Relaxed structures from a DFT study of these cases:
- a 2-atom Au cluster on bare θ-TaN(0001), ending in Ta
- a single Au adatom on bare θ-TaN(0001), ending in Ta
- a 3-atom Au cluster on bare θ-TaN(0001), ending in Ta
- a 4-atom Au cluster on bare θ-TaN(0001), ending in Ta
- a 5-atom Au cluster on bare θ-TaN(0001), ending in Ta
- a 6-atom Au cluster on bare θ-TaN(0001), ending in Ta

They can include metastable forms and reference structures, such as a clean host or a free molecule. Learned potentials proposed many of the starting structures, and made any amorphous part.

A slab (Au4N36Ta48, net moment 4 μB), relaxed in r2SCAN+rVV10 with the first 36 atoms held:
88
Lattice="10.1499 0 0 -5.0749 8.79 0 0 0 27.1" pbc="T T F"
Ta 0 0 2
Ta 5.075 0 2
Ta 2.537 1.465 2
Ta 7.612 1.465 2
Ta 0 2.93 2
Ta 5.075 2.93 2
Ta -2.538 4.395 2
Ta 2.537 4.395 2
Ta 0 5.86 2
Ta 5.075 5.86 2
Ta -2.538 7.325 2
Ta 2.537 7.325 2
N 3.383 0 3.44
N 8.458 0 3.44
N 0.846 1.465 3.44
N 5.921 1.465 3.44
N -1.692 2.93 3.44
N 3.383 2.93 3.44
N 0.846 4.395 3.44
N 5.921 4.395 3.44
N -1.692 5.86 3.44
N 3.383 5.86 3.44
N -4.229 7.325 3.44
N 0.846 7.325 3.44
Ta 0 0 4.88
Ta 5.075 0 4.88
Ta 2.537 1.465 4.88
Ta 7.612 1.465 4.88
Ta 0 2.93 4.88
Ta 5.075 2.93 4.88
Ta -2.538 4.395 4.88
Ta 2.537 4.395 4.88
Ta 0 5.86 4.88
Ta 5.075 5.86 4.88
Ta -2.538 7.325 4.88
Ta 2.537 7.325 4.88
N 3.384 0 6.321
N 0.843 1.467 6.324
N 5.922 1.464 6.322
N -1.691 2.93 6.328
N 3.384 2.931 6.321
N 0.843 4.394 6.327
N 5.923 4.396 6.322
N -1.691 5.859 6.327
N 3.384 5.861 6.322
N -4.23 7.327 6.323
N 0.845 7.322 6.324
N 3.382 8.789 6.327
Ta 10.145 0.003 7.769
Ta 2.538 1.468 7.759
Ta 7.613 1.461 7.771
Ta -0.004 2.932 7.779
Ta 5.078 2.93 7.76
Ta -2.535 4.396 7.774
Ta 2.538 4.394 7.763
Ta -0.004 5.854 7.775
Ta 5.078 5.863 7.764
Ta -2.537 7.327 7.764
Ta 2.537 7.323 7.769
Ta 0 8.788 7.763
N 3.385 0.015 9.172
N 0.851 1.467 9.182
N 5.911 1.458 9.178
N 3.399 2.928 9.172
N 8.445 2.925 9.204
N 0.856 4.388 9.205
N 5.917 4.4 9.176
N -1.7 5.872 9.206
N 3.396 5.855 9.175
N -4.231 7.338 9.175
N 0.839 7.319 9.178
N 3.374 8.774 9.204
Ta 2.544 1.466 10.632
Ta 5.075 2.934 10.636
Ta 2.595 4.393 10.631
Ta 5.078 5.86 10.65
Ta -2.563 7.384 10.634
Ta -0.008 8.788 10.646
Ta 7.559 1.463 10.651
Ta 0.031 2.89 10.684
Ta 7.553 4.39 10.663
Ta 0.025 5.904 10.667
Ta 2.517 7.27 10.656
Ta -5.028 8.785 10.658
Au 8.467 0.01 12.722
Au 0.89 4.417 12.749
Au -1.731 5.871 12.735
Au 8.463 2.915 12.811

A slab (Au4N36Ta48), relaxed in RPBE with the first 36 atoms held:
88
Lattice="10.1499 0 0 -5.0749 8.79 0 0 0 27.1" pbc="T T F"
Ta 0 0 2
Ta 5.075 0 2
Ta 2.537 1.465 2
Ta 7.612 1.465 2
Ta 0 2.93 2
Ta 5.075 2.93 2
Ta -2.538 4.395 2
Ta 2.537 4.395 2
Ta 0 5.86 2
Ta 5.075 5.86 2
Ta -2.538 7.325 2
Ta 2.537 7.325 2
N 3.383 0 3.44
N 8.458 0 3.44
N 0.846 1.465 3.44
N 5.921 1.465 3.44
N -1.692 2.93 3.44
N 3.383 2.93 3.44
N 0.846 4.395 3.44
N 5.921 4.395 3.44
N -1.692 5.86 3.44
N 3.383 5.86 3.44
N -4.229 7.325 3.44
N 0.846 7.325 3.44
Ta 0 0 4.88
Ta 5.075 0 4.88
Ta 2.537 1.465 4.88
Ta 7.612 1.465 4.88
Ta 0 2.93 4.88
Ta 5.075 2.93 4.88
Ta -2.538 4.395 4.88
Ta 2.537 4.395 4.88
Ta 0 5.86 4.88
Ta 5.075 5.86 4.88
Ta -2.538 7.325 4.88
Ta 2.537 7.325 4.88
N 3.384 0.001 6.344
N 8.457 0 6.349
N 0.843 1.467 6.348
N 5.923 1.464 6.346
N 3.384 2.931 6.344
N 5.923 4.396 6.346
N -1.691 5.859 6.349
N 3.384 5.86 6.344
N -4.23 7.327 6.345
N 0.845 7.322 6.347
N -1.691 2.93 6.351
N 0.843 4.394 6.351
Ta 10.145 0.003 7.813
Ta 2.537 1.468 7.803
Ta 7.613 1.462 7.817
Ta -0.004 2.932 7.825
Ta 5.079 2.93 7.804
Ta -2.535 4.396 7.82
Ta 2.538 4.394 7.806
Ta -0.004 5.855 7.821
Ta 5.077 5.862 7.807
Ta -2.538 7.328 7.806
Ta 2.536 7.323 7.812
Ta 0 8.788 7.808
N 3.385 0.015 9.239
N 5.914 1.459 9.249
N 3.397 2.928 9.239
N 5.92 4.399 9.247
N 3.394 5.855 9.243
N -4.232 7.337 9.242
N 0.839 7.319 9.25
N 0.847 1.468 9.255
N 8.447 2.926 9.273
N 0.853 4.388 9.271
N -1.699 5.871 9.272
N 3.374 8.776 9.268
Ta 5.067 0.001 10.728
Ta 2.544 1.467 10.715
Ta 7.572 1.46 10.748
Ta 5.075 2.932 10.718
Ta 2.589 4.391 10.714
Ta 5.077 5.859 10.731
Ta 2.519 7.276 10.738
Ta -2.562 7.381 10.713
Ta -5.035 8.784 10.744
Ta 0.021 2.901 10.785
Ta 7.566 4.394 10.76
Ta 0.022 5.895 10.768
Au 0.946 4.42 12.922
Au -1.755 5.93 12.904
Au 3.395 8.748 12.892
Au 8.422 2.912 12.986

A slab (Au4N36Ta48, net moment 4.9 μB), relaxed in r2SCAN+rVV10 with the first 36 atoms held:
88
Lattice="10.1499 0 0 -5.0749 8.79 0 0 0 27.1" pbc="T T F"
Ta 0 0 2
Ta 5.075 0 2
Ta 2.537 1.465 2
Ta 7.612 1.465 2
Ta 0 2.93 2
Ta 5.075 2.93 2
Ta -2.538 4.395 2
Ta 2.537 4.395 2
Ta 0 5.86 2
Ta 5.075 5.86 2
Ta -2.538 7.325 2
Ta 2.537 7.325 2
N 3.383 0 3.44
N 8.458 0 3.44
N 0.846 1.465 3.44
N 5.921 1.465 3.44
N -1.692 2.93 3.44
N 3.383 2.93 3.44
N 0.846 4.395 3.44
N 5.921 4.395 3.44
N -1.692 5.86 3.44
N 3.383 5.86 3.44
N -4.229 7.325 3.44
N 0.846 7.325 3.44
Ta 0 0 4.88
Ta 5.075 0 4.88
Ta 2.537 1.465 4.88
Ta 7.612 1.465 4.88
Ta 0 2.93 4.88
Ta 5.075 2.93 4.88
Ta -2.538 4.395 4.88
Ta 2.537 4.395 4.88
Ta 0 5.86 4.88
Ta 5.075 5.86 4.88
Ta -2.538 7.325 4.88
Ta 2.537 7.325 4.88
N 3.386 0 6.323
N 8.457 0 6.327
N 0.846 1.465 6.322
N 5.921 1.464 6.327
N 3.383 2.931 6.322
N 8.457 2.928 6.323
N 0.845 4.395 6.322
N 5.92 4.396 6.322
N -1.692 5.859 6.322
N 3.382 5.862 6.323
N -4.229 7.325 6.322
N 0.846 7.326 6.327
Ta 0.003 0 7.768
Ta 5.079 0 7.776
Ta 2.541 1.466 7.765
Ta 7.61 1.461 7.776
Ta -0.001 2.927 7.765
Ta 5.073 2.933 7.768
Ta 2.535 4.397 7.765
Ta 7.61 4.393 7.765
Ta -0.002 5.857 7.768
Ta 5.074 5.863 7.765
Ta -2.534 7.324 7.765
Ta 2.535 7.329 7.776
N 3.384 0 9.177
N 8.474 0 9.21
N 0.861 1.469 9.176
N 5.913 1.478 9.21
N -1.692 2.929 9.177
N 3.372 2.941 9.176
N 0.842 4.38 9.176
N 5.917 4.41 9.176
N -1.703 5.849 9.176
N 3.383 5.861 9.177
N -4.214 7.321 9.176
N 0.838 7.311 9.21
Ta 0.051 0 10.639
Ta 2.534 1.469 10.646
Ta 0.005 2.93 10.646
Ta 5.049 2.974 10.639
Ta -2.54 4.4 10.646
Ta 2.535 4.39 10.647
Ta -0.026 5.816 10.639
Ta 5.08 5.86 10.646
Ta -2.541 7.321 10.646
Ta 5.016 0 10.657
Ta 7.641 1.515 10.657
Ta 2.566 7.275 10.657
Au 8.536 0 12.753
Au 5.881 1.533 12.753
Au 0.806 7.258 12.753
Au 6.767 0.001 14.838

A slab (Au4N36Ta48), relaxed in RPBE with the first 36 atoms held:
88
Lattice="10.1499 0 0 -5.0749 8.79 0 0 0 27.1" pbc="T T F"
Ta 0 0 2
Ta 5.075 0 2
Ta 2.537 1.465 2
Ta 7.612 1.465 2
Ta 0 2.93 2
Ta 5.075 2.93 2
Ta -2.538 4.395 2
Ta 2.537 4.395 2
Ta 0 5.86 2
Ta 5.075 5.86 2
Ta -2.538 7.325 2
Ta 2.537 7.325 2
N 3.383 0 3.44
N 8.458 0 3.44
N 0.846 1.465 3.44
N 5.921 1.465 3.44
N -1.692 2.93 3.44
N 3.383 2.93 3.44
N 0.846 4.395 3.44
N 5.921 4.395 3.44
N -1.692 5.86 3.44
N 3.383 5.86 3.44
N -4.229 7.325 3.44
N 0.846 7.325 3.44
Ta 0 0 4.88
Ta 5.075 0 4.88
Ta 2.537 1.465 4.88
Ta 7.612 1.465 4.88
Ta 0 2.93 4.88
Ta 5.075 2.93 4.88
Ta -2.538 4.395 4.88
Ta 2.537 4.395 4.88
Ta 0 5.86 4.88
Ta 5.075 5.86 4.88
Ta -2.538 7.325 4.88
Ta 2.537 7.325 4.88
N 3.386 0 6.346
N 8.457 0 6.349
N 0.846 1.465 6.345
N 5.921 1.464 6.349
N 3.383 2.931 6.345
N 8.457 2.928 6.346
N 0.845 4.394 6.345
N 5.92 4.396 6.345
N -1.692 5.859 6.345
N 3.382 5.862 6.346
N -4.229 7.325 6.345
N 0.846 7.326 6.349
Ta 0.003 0 7.811
Ta 5.078 0 7.82
Ta 2.541 1.466 7.808
Ta 7.61 1.462 7.82
Ta -0.001 2.927 7.808
Ta 5.073 2.932 7.811
Ta 2.535 4.397 7.808
Ta 7.61 4.393 7.808
Ta -0.002 5.858 7.811
Ta 5.074 5.863 7.808
Ta -2.535 7.324 7.808
Ta 2.536 7.328 7.82
N 3.385 0 9.249
N 0.86 1.469 9.244
N 3.373 2.94 9.244
N 8.457 2.929 9.249
N 0.842 4.381 9.244
N 5.917 4.409 9.244
N -1.702 5.85 9.244
N 3.382 5.861 9.249
N -4.215 7.321 9.244
N 8.472 0 9.275
N 5.914 1.477 9.275
N 0.839 7.313 9.275
Ta 0.046 0 10.727
Ta 2.533 1.469 10.73
Ta 0.006 2.932 10.73
Ta 5.052 2.97 10.727
Ta -2.539 4.401 10.73
Ta 2.536 4.389 10.73
Ta -0.023 5.821 10.728
Ta 5.081 5.858 10.73
Ta -2.542 7.321 10.73
Ta 5.028 0 10.75
Ta 7.635 1.505 10.75
Ta 2.561 7.285 10.75
Au 8.556 0 12.919
Au 5.871 1.551 12.92
Au 0.798 7.242 12.919
Au 6.767 0.002 15.091

A slab (Au5N36Ta48), relaxed in PBEsol with the first 36 atoms held:
89
Lattice="10.1499 0 0 -5.0749 8.79 0 0 0 27.1" pbc="T T F"
Ta 0 0 2
Ta 5.075 0 2
Ta 2.537 1.465 2
Ta 7.612 1.465 2
Ta 0 2.93 2
Ta 5.075 2.93 2
Ta -2.538 4.395 2
Ta 2.537 4.395 2
Ta 0 5.86 2
Ta 5.075 5.86 2
Ta -2.538 7.325 2
Ta 2.537 7.325 2
N 3.383 0 3.44
N 8.458 0 3.44
N 0.846 1.465 3.44
N 5.921 1.465 3.44
N -1.692 2.93 3.44
N 3.383 2.93 3.44
N 0.846 4.395 3.44
N 5.921 4.395 3.44
N -1.692 5.86 3.44
N 3.383 5.86 3.44
N -4.229 7.325 3.44
N 0.846 7.325 3.44
Ta 0 0 4.88
Ta 5.075 0 4.88
Ta 2.537 1.465 4.88
Ta 7.612 1.465 4.88
Ta 0 2.93 4.88
Ta 5.075 2.93 4.88
Ta -2.538 4.395 4.88
Ta 2.537 4.395 4.88
Ta 0 5.86 4.88
Ta 5.075 5.86 4.88
Ta -2.538 7.325 4.88
Ta 2.537 7.325 4.88
N 3.383 0.001 6.316
N 8.458 -0.001 6.32
N 0.843 1.468 6.322
N 5.923 1.464 6.316
N -1.69 2.93 6.322
N 3.383 2.93 6.316
N 0.843 4.393 6.322
N 5.923 4.396 6.316
N -1.692 5.861 6.321
N 3.383 5.859 6.316
N -4.23 7.328 6.317
N 0.845 7.322 6.317
Ta 5.078 2.93 7.746
Ta 10.146 0.004 7.761
Ta 2.538 1.468 7.753
Ta 7.615 1.461 7.759
Ta -0.002 2.93 7.771
Ta -2.535 4.399 7.759
Ta 2.538 4.392 7.754
Ta -0.004 5.856 7.761
Ta 5.076 5.862 7.751
Ta -2.539 7.329 7.755
Ta 2.536 7.321 7.754
Ta 0.001 8.788 7.751
N 3.393 0.012 9.157
N 0.852 1.465 9.183
N 5.917 1.46 9.156
N 3.403 2.93 9.159
N 8.444 2.93 9.186
N 0.852 4.396 9.183
N 5.917 4.4 9.156
N 3.393 5.849 9.156
N -1.703 5.878 9.186
N 0.839 7.321 9.159
N 5.914 7.33 9.16
N 3.372 8.772 9.186
Ta 5.073 0.004 10.618
Ta 2.592 1.458 10.617
Ta 7.554 1.464 10.625
Ta 5.087 2.93 10.603
Ta 2.592 4.403 10.617
Ta 7.554 4.396 10.625
Ta 0.025 5.904 10.635
Ta 5.073 5.856 10.618
Ta 2.511 7.268 10.619
Ta -2.563 7.382 10.62
Ta -5.05 8.746 10.635
Ta 0.014 2.93 10.667
Au 8.433 0.01 12.698
Au 0.879 1.447 12.738
Au 0.879 4.412 12.738
Au -1.715 5.85 12.698
Au 8.448 2.93 12.787

A slab (Au5N36Ta48), relaxed in PBEsol with the first 36 atoms held:
89
Lattice="10.1499 0 0 -5.0749 8.79 0 0 0 27.1" pbc="T T F"
Ta 0 0 2
Ta 5.075 0 2
Ta 2.537 1.465 2
Ta 7.612 1.465 2
Ta 0 2.93 2
Ta 5.075 2.93 2
Ta -2.538 4.395 2
Ta 2.537 4.395 2
Ta 0 5.86 2
Ta 5.075 5.86 2
Ta -2.538 7.325 2
Ta 2.537 7.325 2
N 3.383 0 3.44
N 8.458 0 3.44
N 0.846 1.465 3.44
N 5.921 1.465 3.44
N -1.692 2.93 3.44
N 3.383 2.93 3.44
N 0.846 4.395 3.44
N 5.921 4.395 3.44
N -1.692 5.86 3.44
N 3.383 5.86 3.44
N -4.229 7.325 3.44
N 0.846 7.325 3.44
Ta 0 0 4.88
Ta 5.075 0 4.88
Ta 2.537 1.465 4.88
Ta 7.612 1.465 4.88
Ta 0 2.93 4.88
Ta 5.075 2.93 4.88
Ta -2.538 4.395 4.88
Ta 2.537 4.395 4.88
Ta 0 5.86 4.88
Ta 5.075 5.86 4.88
Ta -2.538 7.325 4.88
Ta 2.537 7.325 4.88
N 8.46 0.001 6.318
N 0.846 1.464 6.321
N 5.921 1.464 6.317
N 3.382 2.929 6.318
N 8.457 2.931 6.317
N 0.846 4.397 6.317
N 5.92 4.395 6.321
N -1.693 5.863 6.32
N 3.384 5.86 6.317
N -4.227 7.325 6.322
N 0.847 7.326 6.321
N -1.693 8.788 6.322
Ta 0.003 0.002 7.759
Ta 2.534 1.463 7.759
Ta 7.613 1.466 7.754
Ta -0.001 2.931 7.75
Ta 5.074 2.929 7.754
Ta 2.537 4.395 7.754
Ta 7.608 4.396 7.754
Ta 0.001 5.864 7.754
Ta 5.076 5.857 7.756
Ta -2.538 7.327 7.767
Ta 2.539 7.325 7.754
Ta 0.002 8.787 7.756
N 3.388 0.002 9.178
N 8.46 0.009 9.161
N 0.839 1.477 9.187
N 5.928 1.464 9.163
N 3.375 2.933 9.161
N 8.451 2.933 9.158
N 0.847 4.402 9.158
N 5.914 4.381 9.184
N -1.691 5.858 9.169
N 3.38 5.853 9.163
N 0.862 7.324 9.184
N 5.916 7.322 9.178
Ta 5.091 0.041 10.62
Ta 2.568 1.504 10.632
Ta 7.614 1.468 10.627
Ta 5.053 2.884 10.621
Ta -0.03 2.982 10.605
Ta -2.49 4.383 10.621
Ta 2.534 4.395 10.627
Ta -0.014 5.813 10.621
Ta 5.031 5.867 10.62
Ta 2.589 7.321 10.621
Ta 5.026 8.784 10.633
Ta -2.521 7.295 10.672
Au 0.851 1.457 12.688
Au 5.938 4.423 12.672
Au 0.813 7.324 12.673
Au 5.923 7.314 12.781
Au -1.684 8.78 12.781

A slab (Au5N36Ta48), relaxed in PBEsol with the first 36 atoms held:
89
Lattice="10.1499 0 0 -5.0749 8.79 0 0 0 27.1" pbc="T T F"
Ta 0 0 2
Ta 5.075 0 2
Ta 2.537 1.465 2
Ta 7.612 1.465 2
Ta 0 2.93 2
Ta 5.075 2.93 2
Ta -2.538 4.395 2
Ta 2.537 4.395 2
Ta 0 5.86 2
Ta 5.075 5.86 2
Ta -2.538 7.325 2
Ta 2.537 7.325 2
N 3.383 0 3.44
N 8.458 0 3.44
N 0.846 1.465 3.44
N 5.921 1.465 3.44
N -1.692 2.93 3.44
N 3.383 2.93 3.44
N 0.846 4.395 3.44
N 5.921 4.395 3.44
N -1.692 5.86 3.44
N 3.383 5.86 3.44
N -4.229 7.325 3.44
N 0.846 7.325 3.44
Ta 0 0 4.88
Ta 5.075 0 4.88
Ta 2.537 1.465 4.88
Ta 7.612 1.465 4.88
Ta 0 2.93 4.88
Ta 5.075 2.93 4.88
Ta -2.538 4.395 4.88
Ta 2.537 4.395 4.88
Ta 0 5.86 4.88
Ta 5.075 5.86 4.88
Ta -2.538 7.325 4.88
Ta 2.537 7.325 4.88
N 3.384 0 6.316
N 8.457 -0.001 6.321
N 0.843 1.467 6.318
N 5.922 1.464 6.318
N -1.692 2.93 6.321
N 3.384 2.931 6.316
N 0.844 4.394 6.321
N 5.922 4.396 6.317
N -1.692 5.859 6.32
N 3.383 5.861 6.317
N -4.23 7.327 6.317
N 0.846 7.323 6.318
Ta 10.146 0.002 7.758
Ta 2.539 1.467 7.75
Ta 7.612 1.461 7.76
Ta -0.003 2.93 7.763
Ta 5.077 2.931 7.751
Ta -2.537 4.397 7.758
Ta 2.539 4.394 7.753
Ta -0.003 5.856 7.759
Ta 5.076 5.863 7.755
Ta -2.538 7.328 7.753
Ta 2.537 7.323 7.758
Ta 0.001 8.788 7.754
N 3.389 0.014 9.159
N 0.853 1.464 9.165
N 5.908 1.462 9.165
N 3.396 2.925 9.159
N 8.446 2.927 9.186
N 0.855 4.387 9.185
N 5.913 4.401 9.161
N -1.699 5.873 9.184
N 3.394 5.857 9.162
N -4.231 7.334 9.161
N 0.841 7.321 9.163
N 3.378 8.775 9.186
Ta 5.071 0.006 10.623
Ta 2.55 1.459 10.61
Ta 7.572 1.472 10.626
Ta 0.029 2.89 10.639
Ta 5.068 2.935 10.613
Ta 2.576 4.392 10.612
Ta 7.557 4.399 10.618
Ta 0.024 5.901 10.624
Ta 5.067 5.862 10.627
Ta 2.523 7.283 10.631
Ta -2.553 7.366 10.614
Ta -5.028 8.78 10.63
Au 8.48 0.003 12.689
Au 0.898 4.409 12.722
Au -1.719 5.888 12.711
Au 8.435 2.903 12.766
Au -0.82 4.424 14.832

A slab (Au5N36Ta48), relaxed in PBEsol with the first 36 atoms held:
89
Lattice="10.1499 0 0 -5.0749 8.79 0 0 0 27.1" pbc="T T F"
Ta 0 0 2
Ta 5.075 0 2
Ta 2.537 1.465 2
Ta 7.612 1.465 2
Ta 0 2.93 2
Ta 5.075 2.93 2
Ta -2.538 4.395 2
Ta 2.537 4.395 2
Ta 0 5.86 2
Ta 5.075 5.86 2
Ta -2.538 7.325 2
Ta 2.537 7.325 2
N 3.383 0 3.44
N 8.458 0 3.44
N 0.846 1.465 3.44
N 5.921 1.465 3.44
N -1.692 2.93 3.44
N 3.383 2.93 3.44
N 0.846 4.395 3.44
N 5.921 4.395 3.44
N -1.692 5.86 3.44
N 3.383 5.86 3.44
N -4.229 7.325 3.44
N 0.846 7.325 3.44
Ta 0 0 4.88
Ta 5.075 0 4.88
Ta 2.537 1.465 4.88
Ta 7.612 1.465 4.88
Ta 0 2.93 4.88
Ta 5.075 2.93 4.88
Ta -2.538 4.395 4.88
Ta 2.537 4.395 4.88
Ta 0 5.86 4.88
Ta 5.075 5.86 4.88
Ta -2.538 7.325 4.88
Ta 2.537 7.325 4.88
N 3.385 0 6.321
N 8.457 0.002 6.318
N 0.847 1.466 6.317
N 5.921 1.464 6.322
N 3.385 2.93 6.317
N 8.457 2.928 6.321
N 0.844 4.396 6.317
N 5.921 4.393 6.317
N -1.692 5.859 6.318
N 3.382 5.862 6.316
N -4.228 7.327 6.316
N 0.844 7.325 6.321
Ta 2.537 4.399 7.75
Ta 5.074 5.862 7.747
Ta 0.003 0.003 7.753
Ta 2.541 1.466 7.755
Ta 7.612 1.465 7.762
Ta -0.001 2.93 7.755
Ta 5.076 2.929 7.759
Ta 7.611 4.39 7.757
Ta -0.002 5.86 7.76
Ta -2.537 7.326 7.756
Ta 2.536 7.326 7.755
Ta -0.001 8.787 7.764
N 3.379 0 9.182
N 0.855 1.468 9.161
N 5.917 1.46 9.183
N -1.687 2.924 9.185
N 3.383 2.944 9.161
N 0.85 4.395 9.161
N 5.912 4.401 9.163
N -1.703 5.856 9.163
N 3.389 5.865 9.156
N 0.846 7.314 9.186
N 5.917 7.327 9.159
N 3.396 8.787 9.166
Ta 7.625 1.431 10.635
Ta 2.516 1.504 10.621
Ta 0.05 2.936 10.617
Ta 5.051 2.966 10.633
Ta -2.555 4.445 10.622
Ta 2.548 4.391 10.608
Ta -0.015 5.817 10.638
Ta 5.074 5.865 10.6
Ta -2.572 7.295 10.624
Ta 2.579 7.315 10.62
Ta -0.004 8.787 10.641
Ta 5.073 8.785 10.617
Au 3.332 0.012 12.727
Au -1.699 2.968 12.682
Au 0.885 7.273 12.735
Au 5.938 1.513 12.78
Au -0.014 8.753 14.828

A slab (Au5N36Ta48, net moment 4 μB), relaxed in r2SCAN+rVV10 with the first 36 atoms held:
89
Lattice="10.1499 0 0 -5.0749 8.79 0 0 0 27.1" pbc="T T F"
Ta 0 0 2
Ta 5.075 0 2
Ta 2.537 1.465 2
Ta 7.612 1.465 2
Ta 0 2.93 2
Ta 5.075 2.93 2
Ta -2.538 4.395 2
Ta 2.537 4.395 2
Ta 0 5.86 2
Ta 5.075 5.86 2
Ta -2.538 7.325 2
Ta 2.537 7.325 2
N 3.383 0 3.44
N 8.458 0 3.44
N 0.846 1.465 3.44
N 5.921 1.465 3.44
N -1.692 2.93 3.44
N 3.383 2.93 3.44
N 0.846 4.395 3.44
N 5.921 4.395 3.44
N -1.692 5.86 3.44
N 3.383 5.86 3.44
N -4.229 7.325 3.44
N 0.846 7.325 3.44
Ta 0 0 4.88
Ta 5.075 0 4.88
Ta 2.537 1.465 4.88
Ta 7.612 1.465 4.88
Ta 0 2.93 4.88
Ta 5.075 2.93 4.88
Ta -2.538 4.395 4.88
Ta 2.537 4.395 4.88
Ta 0 5.86 4.88
Ta 5.075 5.86 4.88
Ta -2.538 7.325 4.88
Ta 2.537 7.325 4.88
N 3.383 0.001 6.321
N 8.458 -0.001 6.327
N 0.843 1.468 6.328
N 5.923 1.463 6.321
N -1.69 2.93 6.328
N 3.383 2.93 6.321
N 0.843 4.393 6.328
N 5.923 4.397 6.322
N -1.692 5.861 6.327
N 3.383 5.859 6.321
N -4.23 7.328 6.323
N 0.845 7.322 6.323
Ta 10.145 0.005 7.773
Ta 2.537 1.468 7.764
Ta 7.615 1.461 7.772
Ta -0.003 2.93 7.784
Ta 5.079 2.93 7.757
Ta -2.535 4.399 7.772
Ta 2.537 4.392 7.764
Ta -0.005 5.855 7.773
Ta 5.076 5.862 7.761
Ta -2.539 7.329 7.766
Ta 2.536 7.321 7.766
Ta 0.001 8.788 7.761
N 3.393 0.012 9.171
N 0.852 1.466 9.203
N 5.919 1.46 9.172
N 3.405 2.93 9.174
N 8.444 2.93 9.206
N 0.852 4.394 9.203
N 5.919 4.4 9.172
N 3.393 5.848 9.171
N -1.705 5.878 9.206
N 0.838 7.318 9.175
N 5.913 7.332 9.175
N 3.37 8.772 9.206
Ta 5.073 0.003 10.644
Ta 2.594 1.458 10.638
Ta 5.087 2.93 10.629
Ta 2.594 4.402 10.639
Ta 5.073 5.857 10.644
Ta 2.509 7.264 10.644
Ta -2.566 7.386 10.644
Ta 7.553 1.465 10.653
Ta 0.013 2.93 10.699
Ta 7.553 4.395 10.653
Ta 0.023 5.906 10.662
Ta 5.098 8.744 10.662
Au -1.729 5.871 12.737
Au 3.346 8.78 12.737
Au 0.899 1.431 12.775
Au 8.438 2.93 12.828
Au 0.899 4.427 12.775

A slab (Au5N36Ta48), relaxed in RPBE with the first 36 atoms held:
89
Lattice="10.1499 0 0 -5.0749 8.79 0 0 0 27.1" pbc="T T F"
Ta 0 0 2
Ta 5.075 0 2
Ta 2.537 1.465 2
Ta 7.612 1.465 2
Ta 0 2.93 2
Ta 5.075 2.93 2
Ta -2.538 4.395 2
Ta 2.537 4.395 2
Ta 0 5.86 2
Ta 5.075 5.86 2
Ta -2.538 7.325 2
Ta 2.537 7.325 2
N 3.383 0 3.44
N 8.458 0 3.44
N 0.846 1.465 3.44
N 5.921 1.465 3.44
N -1.692 2.93 3.44
N 3.383 2.93 3.44
N 0.846 4.395 3.44
N 5.921 4.395 3.44
N -1.692 5.86 3.44
N 3.383 5.86 3.44
N -4.229 7.325 3.44
N 0.846 7.325 3.44
Ta 0 0 4.88
Ta 5.075 0 4.88
Ta 2.537 1.465 4.88
Ta 7.612 1.465 4.88
Ta 0 2.93 4.88
Ta 5.075 2.93 4.88
Ta -2.538 4.395 4.88
Ta 2.537 4.395 4.88
Ta 0 5.86 4.88
Ta 5.075 5.86 4.88
Ta -2.538 7.325 4.88
Ta 2.537 7.325 4.88
N 3.383 0.001 6.344
N 8.458 0 6.349
N 5.924 1.464 6.345
N 3.383 2.93 6.343
N 5.924 4.396 6.345
N -1.692 5.86 6.349
N 3.383 5.859 6.344
N -4.231 7.328 6.346
N 0.844 7.322 6.346
N 0.843 1.468 6.351
N -1.69 2.93 6.352
N 0.843 4.393 6.351
Ta 10.145 0.004 7.818
Ta 2.537 1.468 7.807
Ta 7.615 1.462 7.817
Ta -0.002 2.93 7.832
Ta 5.08 2.93 7.8
Ta -2.535 4.398 7.817
Ta 2.537 4.392 7.807
Ta -0.005 5.856 7.818
Ta 5.077 5.862 7.805
Ta -2.539 7.329 7.807
Ta 2.536 7.321 7.807
Ta 0.001 8.788 7.805
N 3.391 0.012 9.237
N 5.921 1.46 9.243
N 3.403 2.93 9.24
N 5.921 4.4 9.243
N 3.391 5.848 9.237
N 0.838 7.318 9.245
N 5.912 7.332 9.245
N 0.848 1.467 9.272
N 8.447 2.93 9.279
N 0.849 4.393 9.272
N -1.703 5.877 9.27
N 3.372 8.773 9.27
Ta 5.073 0.005 10.726
Ta 2.588 1.46 10.721
Ta 7.564 1.462 10.749
Ta 5.084 2.93 10.709
Ta 2.588 4.4 10.721
Ta 7.564 4.398 10.749
Ta 5.073 5.856 10.726
Ta 2.51 7.27 10.724
Ta -2.565 7.381 10.724
Ta 0.012 2.93 10.814
Ta 0.018 5.899 10.758
Ta 5.093 8.751 10.758
Au 0.952 1.396 12.946
Au 0.952 4.462 12.946
Au -1.754 5.924 12.906
Au 3.321 8.726 12.906
Au 8.386 2.93 13
